Relaxed structures: C2/m Nb6C5(021) on Fm-3m TaN(100)

2 cells of Nb6C5(021) on 8 of TaN(100), with [1-12] along [01-3]; the film is strained by +2.2% and −1.6% in the plane and −0.1% along its normal. The learned potential PET-MAD placed the film on the substrate, for up to three pairs of terminations. DFT then relaxed up to 6 Å on each side of the interface, with the rest of the substrate held and the rest of the film rigid, and the same atoms of each slab alone.

The interface (40 C, 48 N, 48 Nb and 48 Ta atoms), relaxed in r2SCAN+rVV10:
184
Lattice="3.1032 6.2063 0 -9.3095 6.2063 0 0 0 40.32" pbc="T T F"
N -3.381 3.003 6.941
N -0.277 3.003 6.941
N -6.484 6.106 6.941
N -3.381 6.106 6.941
N -0.277 6.106 6.941
N 2.826 6.106 6.941
N -6.484 9.209 6.941
N -3.381 9.209 6.941
Ta -1.831 1.448 7.303
Ta -4.934 4.551 7.303
Ta -1.831 4.551 7.303
Ta 1.273 4.551 7.303
Ta -8.037 7.654 7.303
Ta -4.934 7.654 7.303
Ta -1.831 7.654 7.303
Ta -4.934 10.757 7.303
Ta -3.341 3.025 9.228
Ta -0.238 3.025 9.228
Ta -6.444 6.128 9.228
Ta -3.341 6.128 9.228
Ta -0.238 6.128 9.228
Ta 2.865 6.128 9.228
Ta -6.444 9.231 9.228
Ta -3.341 9.231 9.228
N -1.789 1.476 9.479
N -4.892 4.58 9.479
N -1.789 4.579 9.479
N 1.314 4.579 9.479
N -7.995 7.683 9.479
N -4.892 7.683 9.479
N -1.789 7.683 9.479
N -4.892 10.786 9.479
N -3.404 3.011 11.483
N -0.301 3.011 11.483
N -6.507 6.114 11.483
N -3.404 6.114 11.483
N -0.301 6.114 11.483
N 2.802 6.114 11.483
N -6.507 9.217 11.483
N -3.404 9.217 11.483
Ta -1.844 1.462 11.694
Ta -4.947 4.565 11.694
Ta -1.844 4.565 11.694
Ta 1.259 4.565 11.694
Ta -8.05 7.668 11.694
Ta -4.947 7.668 11.694
Ta -1.844 7.668 11.694
Ta -4.947 10.771 11.694
Ta -3.018 3.054 13.683
Ta 0.065 3.101 13.662
Ta -6.123 6.174 13.659
Ta -3.037 6.161 13.668
Ta 0.08 6.177 13.693
Ta -6.128 9.277 13.687
Ta -3.054 9.277 13.675
Ta -6.134 12.36 13.665
N -7.707 7.727 13.907
N -1.48 1.512 14.019
N -4.607 4.599 13.967
N -1.502 4.632 13.993
N 1.617 4.62 14.012
N -4.605 7.722 13.994
N -1.507 7.723 13.964
N -4.593 10.829 14.012
N -0.013 3.123 15.887
N -3.134 6.067 15.918
N -6.211 6.213 15.913
N -3.131 2.998 15.974
N -0.016 6.206 15.973
N -3.102 9.243 15.952
N -6.193 9.255 15.968
N -6.122 12.349 15.971
Ta -7.767 7.832 16.092
Ta -1.528 1.474 16.209
Ta -4.71 4.586 16.178
Ta -1.532 4.604 16.224
Ta 1.524 4.664 16.23
Ta -4.592 7.662 16.245
Ta -1.677 7.657 16.181
Ta -4.598 10.773 16.213
Ta 0.084 2.817 18.113
N -7.678 7.58 18.136
Ta -2.935 3.293 18.165
Ta -6.171 5.886 18.162
Ta 2.939 6.197 18.164
N -1.485 7.923 18.212
N -4.568 4.542 18.342
Ta -2.975 6.281 18.306
N -4.821 7.614 18.265
N 1.614 4.433 18.449
N -1.316 4.651 18.428
N -4.794 10.939 18.394
Ta 0.009 6.32 18.486
N -1.572 1.625 18.577
Ta -5.974 9.414 18.841
Ta -2.312 9.118 19.75
Nb -4.773 7.223 20.406
Nb -0.21 4.223 20.456
C -4.361 9.286 20.532
C 0.175 6.229 20.601
Nb -2.567 2.099 20.949
Nb -7.248 5.214 20.961
C -2.166 4.3 21.111
C -6.812 7.386 21.084
Nb -1.923 6.449 21.362
Nb -6.421 9.533 21.532
C -1.473 8.613 21.642
C -6.121 11.719 21.65
Nb 0.578 1.451 22.027
Nb -4.093 4.547 22.056
C 0.806 3.627 22.279
C -3.885 6.701 22.316
Nb 1.304 5.752 22.496
Nb -3.429 8.849 22.552
C -1.648 1.74 22.84
C -6.309 4.829 22.871
Nb -5.934 6.899 23.147
Nb -1.291 3.813 23.159
Nb -0.663 8.259 23.776
Nb -5.279 11.364 23.82
C -3.399 4.124 24.035
C -8.059 7.25 24.025
Nb 1.485 3.219 24.365
Nb -3.16 6.312 24.378
C 1.961 5.358 24.608
C -2.7 8.45 24.616
Nb -0.889 1.293 24.794
Nb -5.546 4.391 24.806
C -0.451 3.453 25.195
C -5.111 6.559 25.191
Nb -0.042 5.63 25.567
Nb -4.701 8.728 25.576
C 0.224 7.777 25.778
C -4.431 10.88 25.778
Nb -2.406 3.703 26.004
Nb -7.061 6.807 26.004
C -2.195 5.882 26.353
C -6.849 8.985 26.353
Nb -1.846 7.957 26.589
Nb -6.501 11.06 26.589
Nb 0.373 3.115 27.275
Nb -4.282 6.219 27.275
C 0.722 5.189 27.51
C -3.932 8.292 27.51
Nb 0.936 7.366 27.858
Nb -3.719 10.469 27.858
C -1.698 3.295 28.085
C -6.353 6.398 28.085
Nb -1.427 5.452 28.302
Nb -6.082 8.556 28.302
C -1.024 7.623 28.664
C -5.679 10.726 28.664
Nb -3.697 3.574 29.05
Nb -8.352 6.677 29.05
C 1.233 2.623 29.256
C -3.422 5.726 29.256
Nb 1.673 4.764 29.512
Nb -2.982 7.867 29.512
C 1.915 6.947 29.846
C -2.74 10.05 29.846
Nb -0.822 2.842 30.026
Nb -5.477 5.946 30.026
Nb -0.187 7.26 30.685
Nb -4.842 10.363 30.685
C -2.923 3.162 30.999
C -7.577 6.265 30.999
Nb -2.739 5.34 31.341
Nb -7.394 8.444 31.341
C -2.204 7.453 31.634
C -6.859 10.556 31.634
Nb -0.483 0.366 31.786
Nb -5.138 3.469 31.786
C -0.001 2.489 32.205
C -4.656 5.592 32.205
Nb 0.375 4.643 32.303
Nb -4.279 7.746 32.303
Nb -1.956 2.805 32.81
Nb -6.611 5.908 32.81
C 0.701 6.79 32.814
C -3.954 9.893 32.814
C -1.565 4.883 33.217
C -6.219 7.986 33.217
Nb -1.251 6.848 33.417
Nb -5.906 9.951 33.417

The strained slab of C2/m Nb6C5(021) alone (40 C and 48 Nb atoms), relaxed in r2SCAN+rVV10:
88
Lattice="3.1032 6.2063 0 -9.3095 6.2063 0 0 0 26.88" pbc="T T F"
Nb -0.635 4.205 6.973
Nb -5.29 7.308 6.973
C -0.328 6.185 7.109
C -4.982 9.288 7.109
C -2.606 4.262 7.526
C -7.261 7.365 7.526
Nb -3.047 2.05 7.565
Nb -7.702 5.153 7.565
Nb -2.305 6.412 7.96
Nb -6.96 9.515 7.96
C -1.884 8.556 8.185
C -6.539 11.66 8.185
Nb 0.13 1.39 8.558
Nb -4.524 4.493 8.558
C 0.313 3.596 8.765
C -4.342 6.699 8.765
Nb 0.837 5.723 9.013
Nb -3.817 8.826 9.013
C -2.079 1.693 9.381
C -6.734 4.796 9.381
Nb -1.733 3.793 9.656
Nb -6.387 6.896 9.656
Nb -1.072 8.204 10.347
Nb -5.726 11.308 10.347
C -3.839 4.097 10.543
C -8.494 7.2 10.543
Nb 1.055 3.182 10.862
Nb -3.6 6.285 10.862
C 1.516 5.316 11.116
C -3.139 8.419 11.116
Nb -1.318 1.253 11.304
Nb -5.972 4.356 11.304
C -0.888 3.422 11.698
C -5.543 6.525 11.698
Nb -0.473 5.592 12.083
Nb -5.128 8.695 12.083
C -0.21 7.743 12.288
C -4.864 10.846 12.288
Nb -2.84 3.67 12.514
Nb -7.495 6.773 12.514
C -2.628 5.848 12.863
C -7.283 8.952 12.863
Nb 2.375 4.82 13.098
Nb -2.279 7.923 13.098
Nb -0.061 3.082 13.784
Nb -4.716 6.185 13.784
C 0.289 5.156 14.02
C -4.366 8.259 14.02
Nb 0.502 7.333 14.367
Nb -4.153 10.436 14.367
C -2.132 3.262 14.594
C -6.787 6.365 14.594
Nb -1.861 5.419 14.812
Nb -6.515 8.522 14.812
C -1.457 7.59 15.173
C -6.112 10.693 15.173
Nb -4.13 3.54 15.56
Nb -8.785 6.643 15.56
C 0.799 2.589 15.765
C -3.856 5.692 15.765
Nb 1.239 4.73 16.022
Nb -3.415 7.834 16.022
C 1.482 6.913 16.355
C -3.173 10.017 16.355
Nb -1.256 2.809 16.535
Nb -5.911 5.912 16.535
Nb -0.62 7.226 17.195
Nb -5.275 10.329 17.195
C -3.356 3.129 17.509
C -8.011 6.232 17.509
Nb -3.173 5.307 17.85
Nb -7.828 8.41 17.85
C 2.017 4.317 18.143
C -2.638 7.42 18.143
Nb 2.187 6.539 18.296
Nb -2.468 9.642 18.296
C -0.435 2.455 18.715
C -5.09 5.559 18.715
Nb -0.058 4.61 18.813
Nb -4.713 7.713 18.813
Nb -2.389 2.772 19.32
Nb -7.044 5.875 19.32
C 0.267 6.757 19.324
C -4.388 9.86 19.324
C -1.998 4.85 19.727
C -6.653 7.953 19.727
Nb -1.685 6.815 19.927
Nb -6.34 9.918 19.927

The interface (40 C, 48 N, 48 Nb and 48 Ta atoms), relaxed in r2SCAN+rVV10:
184
Lattice="3.1032 6.2063 0 -9.3095 6.2063 0 0 0 40.32" pbc="T T F"
N -3.381 3.003 6.71
N -0.277 3.003 6.71
N -6.484 6.106 6.71
N -3.381 6.106 6.71
N -0.277 6.106 6.71
N 2.826 6.106 6.71
N -6.484 9.209 6.71
N -3.381 9.209 6.71
Ta -1.831 1.448 7.072
Ta -4.934 4.551 7.072
Ta -1.831 4.551 7.072
Ta 1.273 4.551 7.072
Ta -8.037 7.654 7.072
Ta -4.934 7.654 7.072
Ta -1.831 7.654 7.072
Ta -4.934 10.757 7.072
Ta -3.341 3.025 8.997
Ta -0.238 3.025 8.997
Ta -6.444 6.128 8.997
Ta -3.341 6.128 8.997
Ta -0.238 6.128 8.997
Ta 2.865 6.128 8.997
Ta -6.444 9.231 8.997
Ta -3.341 9.231 8.997
N -1.789 1.476 9.248
N -4.892 4.58 9.248
N -1.789 4.579 9.248
N 1.314 4.579 9.248
N -7.995 7.683 9.248
N -4.892 7.683 9.248
N -1.789 7.683 9.248
N -4.892 10.786 9.248
N -3.404 3.011 11.251
N -0.301 3.011 11.251
N -6.507 6.114 11.251
N -3.404 6.114 11.251
N -0.301 6.114 11.251
N 2.802 6.114 11.251
N -6.507 9.217 11.251
N -3.404 9.217 11.251
Ta -1.844 1.462 11.463
Ta -4.947 4.565 11.463
Ta -1.844 4.565 11.463
Ta 1.259 4.565 11.463
Ta -8.05 7.668 11.463
Ta -4.947 7.668 11.463
Ta -1.844 7.668 11.463
Ta -4.947 10.771 11.463
Ta 0.108 3.056 13.436
Ta 0.047 6.163 13.442
Ta -3.013 9.263 13.404
Ta -3.06 3.048 13.458
Ta -3.035 6.148 13.461
Ta -9.215 6.156 13.457
Ta -6.137 6.152 13.459
Ta -6.14 9.276 13.456
N -1.493 1.502 13.694
N -1.505 4.574 13.707
N -4.602 7.711 13.732
N -4.594 4.622 13.791
N 1.603 4.637 13.771
N -7.692 7.707 13.808
N -1.505 7.7 13.789
N -4.602 10.823 13.778
N -3.09 9.336 15.448
N -3.041 3.048 15.747
N -0.036 2.987 15.669
N -0.081 6.242 15.726
N -6.214 9.287 15.724
N -3.079 6.102 15.786
N -6.128 6.205 15.788
N -6.204 12.306 15.751
Ta -1.624 1.437 15.864
Ta -1.404 4.626 15.91
Ta -4.713 4.517 16.049
Ta 1.488 4.586 15.979
Ta -7.829 7.685 16.025
Ta -4.537 7.835 15.952
Ta -1.678 7.86 16.031
Ta -4.589 10.754 16.037
Ta -6.192 8.971 17.922
N -1.599 1.543 17.986
Ta 0.023 2.935 17.997
N -1.565 4.469 17.967
Ta -6.278 5.982 17.963
Ta 0.256 6.011 17.994
Ta -3.113 6.286 17.985
N -1.411 7.552 18.121
N 1.742 4.522 18.2
N -4.685 7.583 18.167
Ta -3.297 3.103 18.281
Ta -3.122 9.27 18.265
N -4.768 10.7 18.3
N -4.661 4.72 18.389
Ta -9.256 6.271 18.36
N -7.642 7.634 18.362
Nb -1.334 7.213 20.236
Nb -6.011 10.33 20.278
C -3.888 3.024 20.365
C -8.785 6.182 20.406
Nb 0.869 2.084 20.587
Nb -3.86 5.178 20.562
C -3.345 7.307 20.906
C 1.352 4.192 21.028
Nb 1.676 6.457 21.335
Nb -2.96 9.528 21.334
C -5.747 5.497 21.408
C -1.044 2.386 21.473
Nb -0.55 4.435 21.805
Nb -5.206 7.544 21.82
C -0.413 6.692 22.122
C -5.037 9.797 22.114
Nb -3.093 2.618 22.347
Nb -7.765 5.743 22.315
Nb -2.44 7.014 23.029
Nb -7.083 10.127 23.065
C 2.524 6.004 23.265
C -2.121 9.103 23.258
Nb -4.99 5.059 23.643
Nb -0.339 1.956 23.66
C 0.12 4.117 23.823
C -4.533 7.219 23.827
Nb -4.27 9.383 24.049
Nb 0.382 6.273 24.056
C -2.28 2.228 24.428
C -6.939 5.337 24.415
Nb -1.879 4.399 24.805
Nb -6.529 7.502 24.801
C -1.612 6.557 25.014
C -6.254 9.655 25.032
Nb -1.128 8.686 25.234
Nb -5.776 11.796 25.24
C 0.629 1.56 25.591
C -4.026 4.663 25.591
Nb 0.977 3.635 25.826
Nb -3.678 6.739 25.826
Nb -1.459 1.897 26.512
Nb -6.114 5 26.512
C -1.109 3.971 26.748
C -5.764 7.074 26.748
Nb -0.896 6.148 27.096
Nb -5.551 9.251 27.096
C -0.427 8.283 27.322
C -5.082 11.386 27.322
Nb -3.259 4.234 27.54
Nb -7.913 7.337 27.54
C -2.846 6.399 27.911
C -7.5 9.502 27.911
Nb 2.227 5.454 28.275
Nb -2.428 8.558 28.275
C -0.614 1.416 28.479
C -5.269 4.519 28.479
Nb -0.14 3.553 28.742
Nb -4.795 6.656 28.742
C 0.078 5.73 29.086
C -4.576 8.833 29.086
Nb 0.454 7.813 29.301
Nb -4.201 10.916 29.301
Nb -2.013 6.05 29.931
Nb -6.668 9.153 29.931
C -1.638 8.14 30.21
C -6.293 11.243 30.21
Nb 0.113 1.03 30.505
Nb -4.542 4.133 30.505
C 0.574 3.152 30.844
C -4.081 6.255 30.844
Nb 0.793 5.326 31.045
Nb -3.861 8.429 31.045
C -1.823 1.277 31.443
C -6.477 4.38 31.443
Nb -1.434 3.446 31.915
Nb -6.088 6.549 31.915
Nb -0.767 7.771 32.049
Nb -5.422 10.874 32.049
C -1.132 5.619 32.068
C -5.787 8.722 32.068
C -3.567 3.672 32.608
C -8.222 6.775 32.608
Nb -3.222 5.752 32.684
Nb -7.877 8.855 32.684
Nb -0.835 0.846 33.294
Nb -5.49 3.949 33.294
C -0.493 2.747 33.626
C -5.148 5.85 33.626

The strained slab of C2/m Nb6C5(021) alone (40 C and 48 Nb atoms), relaxed in r2SCAN+rVV10:
88
Lattice="3.1032 6.2063 0 -9.3095 6.2063 0 0 0 26.88" pbc="T T F"
Nb -1.137 7.233 6.77
Nb -5.791 10.336 6.77
C -3.902 3.037 6.874
C -8.557 6.14 6.874
C 1.581 4.218 7.356
Nb -3.447 5.108 7.421
C -3.074 7.321 7.356
Nb -8.102 8.211 7.421
Nb 1.97 6.408 7.847
Nb -2.685 9.511 7.847
C -0.786 2.369 7.979
C -5.441 5.472 7.978
Nb -0.32 4.441 8.32
Nb -4.975 7.544 8.32
C -0.17 6.699 8.554
C -4.825 9.802 8.554
Nb -2.812 2.63 8.804
Nb -7.467 5.733 8.804
Nb -2.229 7.033 9.534
Nb -6.884 10.136 9.534
C 2.757 6.014 9.769
C -1.897 9.117 9.769
Nb -0.069 1.964 10.133
Nb -4.724 5.067 10.133
C 0.35 4.149 10.326
C -4.305 7.252 10.326
Nb 0.575 6.316 10.522
Nb -4.079 9.419 10.522
C -2.074 2.246 10.911
C -6.729 5.349 10.911
Nb -1.661 4.414 11.295
Nb -6.316 7.517 11.295
C -1.39 6.576 11.505
C -6.045 9.679 11.505
Nb -0.901 8.71 11.732
Nb -5.556 11.813 11.732
C -3.794 4.684 12.084
C -8.448 7.787 12.084
Nb 1.21 3.655 12.32
Nb -3.445 6.759 12.32
Nb -1.226 1.917 13.006
Nb -5.881 5.02 13.006
C -0.877 3.991 13.241
C -5.531 7.094 13.241
Nb -0.663 6.168 13.589
Nb -5.318 9.271 13.589
C -0.194 8.303 13.816
C -4.849 11.406 13.816
Nb -3.026 4.254 14.034
Nb -7.681 7.357 14.034
C -2.613 6.419 14.404
C -7.268 9.523 14.404
Nb 2.46 5.475 14.769
Nb -2.195 8.578 14.769
C -0.381 1.436 14.973
C -5.036 4.54 14.973
Nb 0.093 3.573 15.235
Nb -4.562 6.676 15.235
C 0.311 5.75 15.579
C -4.344 8.853 15.579
Nb -2.417 1.627 15.794
Nb -7.072 4.73 15.794
Nb -1.78 6.07 16.425
Nb -6.435 9.173 16.425
C -1.405 8.16 16.704
C -6.06 11.264 16.704
Nb 0.345 1.05 16.999
Nb -4.31 4.153 16.999
C 0.806 3.172 17.337
C -3.848 6.275 17.337
Nb 1.026 5.346 17.538
Nb -3.629 8.45 17.538
C -1.59 1.297 17.937
C -6.245 4.4 17.937
Nb -1.201 3.466 18.409
Nb -5.856 6.57 18.409
Nb -0.535 7.791 18.543
Nb -5.189 10.894 18.543
C -0.9 5.639 18.562
C -5.554 8.742 18.562
C -3.334 3.692 19.101
C -7.989 6.795 19.101
Nb -2.989 5.772 19.177
Nb -7.644 8.875 19.177
Nb -0.603 0.866 19.788
Nb -5.258 3.969 19.788
C -0.261 2.767 20.12
C -4.915 5.87 20.12

The interface (40 C, 48 N, 48 Nb and 48 Ta atoms), relaxed in r2SCAN+rVV10:
184
Lattice="3.1032 6.2063 0 -9.3095 6.2063 0 0 0 40.32" pbc="T T F"
N -3.381 3.003 6.855
N -0.277 3.003 6.855
N -6.484 6.106 6.855
N -3.381 6.106 6.855
N -0.277 6.106 6.855
N 2.826 6.106 6.855
N -6.484 9.209 6.855
N -3.381 9.209 6.855
Ta -1.831 1.448 7.216
Ta -4.934 4.551 7.216
Ta -1.831 4.551 7.216
Ta 1.273 4.551 7.216
Ta -8.037 7.654 7.216
Ta -4.934 7.654 7.216
Ta -1.831 7.654 7.216
Ta -4.934 10.757 7.216
Ta -3.341 3.025 9.142
Ta -0.238 3.025 9.142
Ta -6.444 6.128 9.142
Ta -3.341 6.128 9.142
Ta -0.238 6.128 9.142
Ta 2.865 6.128 9.142
Ta -6.444 9.231 9.142
Ta -3.341 9.231 9.142
N -1.789 1.476 9.393
N -4.892 4.58 9.393
N -1.789 4.579 9.393
N 1.314 4.579 9.393
N -7.995 7.683 9.393
N -4.892 7.683 9.393
N -1.789 7.683 9.393
N -4.892 10.786 9.393
N -3.404 3.011 11.396
N -0.301 3.011 11.396
N -6.507 6.114 11.396
N -3.404 6.114 11.396
N -0.301 6.114 11.396
N 2.802 6.114 11.396
N -6.507 9.217 11.396
N -3.404 9.217 11.396
Ta -1.844 1.462 11.607
Ta -4.947 4.565 11.607
Ta -1.844 4.565 11.607
Ta 1.259 4.565 11.607
Ta -8.05 7.668 11.607
Ta -4.947 7.668 11.607
Ta -1.844 7.668 11.607
Ta -4.947 10.771 11.607
Ta -3.046 3.093 13.593
Ta 0.05 3.081 13.582
Ta -3.058 6.141 13.592
Ta -9.264 6.206 13.587
Ta -6.141 6.152 13.592
Ta 0.048 6.208 13.582
Ta -6.16 9.269 13.585
Ta -3.021 9.291 13.583
N -1.514 7.719 13.846
N -1.521 1.541 13.942
N -1.498 4.636 13.894
N 1.577 4.636 13.867
N -7.706 7.721 13.872
N -4.598 7.723 13.851
N -4.629 10.842 13.85
N -4.607 4.61 14.008
N -0.104 6.162 15.836
N -6.306 9.342 15.807
N -3.073 3.04 15.893
N -0.025 3.105 15.948
N -6.22 6.127 15.89
N -9.237 6.185 15.85
N -3.053 9.2 15.854
Ta 1.58 4.86 16.027
N -3.077 6.197 15.98
Ta -4.74 7.795 16.009
Ta -4.593 10.682 16.04
Ta -1.626 4.548 16.102
Ta -7.788 7.75 16.081
Ta -1.498 7.783 16.101
Ta -1.56 1.436 16.158
Ta -4.672 4.611 16.226
Ta 0.168 2.959 18.119
N 1.644 4.528 18.1
Ta -6.301 6.422 18.124
Ta -6.223 9.194 18.062
N -4.714 10.868 18.076
N -1.633 1.74 18.241
Ta -3.216 3.278 18.186
N -1.402 4.738 18.165
Ta -3.208 6.019 18.174
N -4.565 7.659 18.155
N -1.52 7.674 18.188
Ta -3.066 9.226 18.211
Ta 0.259 6.14 18.254
N -7.9 7.598 18.288
N -4.86 4.728 18.622
Ta -6.082 11.801 19.381
C 1.153 5.898 20.199
C -3.52 9.049 20.237
Nb -1.66 1.8 20.399
Nb -6.25 4.822 20.494
Nb -0.864 6.152 21.122
Nb -5.561 9.232 21.135
C -5.193 11.308 21.232
C -0.552 8.175 21.254
Nb -8.011 7.295 21.631
Nb -3.333 4.089 21.686
C -2.94 6.255 21.715
C -7.604 9.396 21.794
Nb 1.987 5.353 22.031
Nb -2.655 8.426 21.988
C -0.697 1.331 22.389
C -5.339 4.402 22.387
Nb -0.214 3.461 22.744
Nb -4.875 6.56 22.759
C -0.021 5.638 22.991
C -4.66 8.722 22.994
Nb -4.21 10.872 23.246
Nb 0.483 7.754 23.276
C -2.454 3.74 23.573
C -7.102 6.849 23.558
Nb -2.091 5.804 23.853
Nb -6.727 8.919 23.856
Nb 0.129 0.969 24.499
Nb -4.552 4.054 24.491
C 0.473 3.042 24.727
C -4.189 6.134 24.728
Nb 0.696 5.219 25.066
Nb -3.959 8.321 25.069
C 1.174 7.353 25.323
C -3.492 10.458 25.317
Nb -1.67 3.301 25.513
Nb -6.328 6.394 25.506
C -1.246 5.466 25.895
C -5.901 8.569 25.895
Nb -0.833 7.631 26.264
Nb -5.487 10.734 26.264
C -3.667 3.581 26.483
C -8.322 6.685 26.483
Nb -3.194 5.715 26.708
Nb -7.849 8.818 26.708
C 1.672 4.79 27.058
C -2.982 7.893 27.058
Nb 2.021 6.865 27.293
Nb -2.634 9.968 27.293
Nb -0.415 5.127 27.98
Nb -5.07 8.23 27.98
C -0.065 7.2 28.214
C -4.72 10.303 28.214
Nb -2.94 3.175 28.572
Nb -7.595 6.278 28.572
C -2.483 5.32 28.784
C -7.138 8.423 28.784
Nb -2.205 7.484 29.014
Nb -6.86 10.588 29.014
C -0.244 0.334 29.378
C -4.899 3.437 29.378
Nb 0.195 2.475 29.743
Nb -4.46 5.579 29.743
C 0.448 4.646 29.982
C -4.207 7.749 29.982
Nb 0.876 6.821 30.151
Nb -3.778 9.924 30.151
C -1.967 2.782 30.529
C -6.622 5.885 30.529
Nb -1.639 4.878 30.753
Nb -6.294 7.982 30.753
Nb -4.149 3.062 31.471
Nb -8.804 6.165 31.471
C 0.971 2.066 31.749
C -3.683 5.169 31.749
Nb 1.13 4.319 31.966
Nb -3.524 7.422 31.966
C 1.578 6.414 32.341
C -3.076 9.517 32.341
Nb -1.191 2.379 32.408
Nb -5.846 5.482 32.408
C -0.773 4.546 32.934
Nb -0.36 6.744 32.944
C -5.428 7.65 32.934
Nb -5.015 9.848 32.944
C -3.085 2.627 33.402
C -7.74 5.731 33.402
Nb -2.722 4.63 33.537
Nb -7.376 7.733 33.537

The strained slab of C2/m Nb6C5(021) alone (40 C and 48 Nb atoms), relaxed in r2SCAN+rVV10:
88
Lattice="3.1032 6.2063 0 -9.3095 6.2063 0 0 0 26.88" pbc="T T F"
C 0.859 6.12 6.746
C -3.796 9.224 6.746
Nb -1.89 1.808 7.108
Nb -6.545 4.912 7.108
Nb -1.058 6.194 7.711
Nb -5.712 9.297 7.711
C -0.706 8.267 7.787
C -5.361 11.37 7.787
C 1.513 3.206 8.285
Nb -3.526 4.181 8.341
C -3.141 6.309 8.285
Nb -8.18 7.284 8.341
Nb 1.794 5.404 8.444
Nb -2.861 8.507 8.444
C -0.908 1.354 8.948
C -5.562 4.457 8.948
Nb -0.387 3.509 9.341
Nb -5.041 6.612 9.341
C -0.18 5.671 9.547
C -4.835 8.774 9.547
Nb 0.287 7.794 9.869
Nb -4.368 10.898 9.869
C -2.623 3.795 10.178
C -7.278 6.898 10.178
Nb -2.259 5.893 10.438
Nb -6.914 8.996 10.438
Nb -0.068 1.008 11.074
Nb -4.722 4.111 11.074
C 0.294 3.094 11.312
C -4.361 6.198 11.312
Nb 0.51 5.273 11.642
Nb -4.145 8.376 11.642
C 0.99 7.402 11.908
C -3.665 10.506 11.908
Nb -1.854 3.352 12.107
Nb -6.509 6.455 12.107
C -1.434 5.517 12.477
C -6.089 8.62 12.477
Nb -1.021 7.682 12.846
Nb -5.675 10.785 12.846
C -3.855 3.633 13.066
C -8.51 6.736 13.066
Nb 1.273 2.663 13.291
Nb -3.382 5.766 13.291
C 1.484 4.841 13.64
C -3.17 7.944 13.64
Nb 1.833 6.916 13.876
Nb -2.822 10.02 13.876
Nb -0.603 5.178 14.562
Nb -5.258 8.281 14.562
C -0.253 7.252 14.797
C -4.908 10.355 14.797
Nb -3.128 3.226 15.155
Nb -7.782 6.33 15.155
C -2.671 5.371 15.366
C -7.326 8.475 15.366
Nb -2.393 7.536 15.597
Nb -7.048 10.639 15.597
C -0.432 0.385 15.96
C -5.087 3.489 15.96
Nb 0.007 2.527 16.326
Nb -4.648 5.63 16.326
C 0.26 4.697 16.564
C -4.395 7.801 16.564
Nb 0.688 6.872 16.734
Nb -3.966 9.976 16.734
C -2.155 2.833 17.112
C -6.809 5.936 17.112
Nb -1.827 4.93 17.336
Nb -6.482 8.033 17.336
Nb -4.337 3.113 18.054
Nb -8.992 6.216 18.054
C 0.783 2.117 18.332
C -3.871 5.221 18.332
Nb 0.943 4.371 18.549
Nb -3.712 7.474 18.549
C 1.39 6.465 18.923
C -3.264 9.569 18.923
Nb -1.379 2.431 18.991
Nb -6.034 5.534 18.991
C -0.961 4.598 19.516
Nb -0.548 6.796 19.527
C -5.615 7.701 19.516
Nb -5.203 9.899 19.527
C -3.273 2.679 19.984
C -7.928 5.782 19.984
Nb -2.91 4.682 20.12
Nb -7.564 7.785 20.12
